Relaxed point defects in WRe3Fe4P4 (Pmc21)

Each is one defect in a periodic cell, named by the atoms that it adds and removes. Nearby atoms may have rearranged, and its site needn't be the most stable one. Unless it was free, the lattice is the bulk crystal's, which may come from another functional.

One interstitial H atom (Fe16HP16Re12W4), relaxed in r2SCAN with the lattice free:
49
Lattice="0.0029 6.5356 5.7413 7.498 0.0062 -5.7447 14.9931 0.0215 -22.9826" pbc="T T T"
H 20.739 1.1 -25.351
Re 20.621 3.834 -23.166
Fe 18.755 2.095 -22.16
P 16.883 0.865 -21.643
P 18.758 4.136 -21.434
Re 16.892 2.745 -20.307
W 15.03 0.586 -19.907
Fe 18.752 4.496 -19.284
P 16.878 5.713 -18.762
P 15.051 2.482 -18.549
Fe 13.098 1.199 -18.008
Re 16.887 3.836 -17.411
W 15.004 6.026 -17.074
Fe 15 2.111 -16.438
P 13.126 0.861 -15.873
P 14.996 4.14 -15.702
Fe 13.109 5.378 -15.152
Re 13.123 2.744 -14.549
Re 11.252 0.58 -14.171
Fe 15 4.475 -13.566
P 13.123 5.661 -12.998
P 11.253 2.451 -12.818
Fe 9.408 1.209 -12.275
Re 13.121 3.802 -11.654
Re 11.255 5.995 -11.296
Fe 11.25 2.077 -10.671
P 9.377 0.856 -10.149
P 11.247 4.122 -9.942
Fe 9.394 5.36 -9.409
Re 9.377 2.735 -8.809
W 7.505 0.548 -8.444
Fe 11.252 4.485 -7.798
P 9.386 5.704 -7.272
P 7.505 2.45 -7.082
Fe 5.617 1.201 -6.561
Re 9.381 3.826 -5.922
W 7.504 6.016 -5.57
Fe 7.502 2.091 -4.952
P 5.623 0.835 -4.459
P 7.511 4.116 -4.21
Fe 5.617 5.353 -3.665
Re 5.615 2.734 -3.091
Re 3.724 0.579 -2.665
Fe 7.512 4.462 -2.083
P 5.631 5.688 -1.533
P 3.725 2.459 -1.309
Fe 1.885 1.201 -0.788
Re 3.757 5.981 0.185
Fe 1.901 5.352 2.084
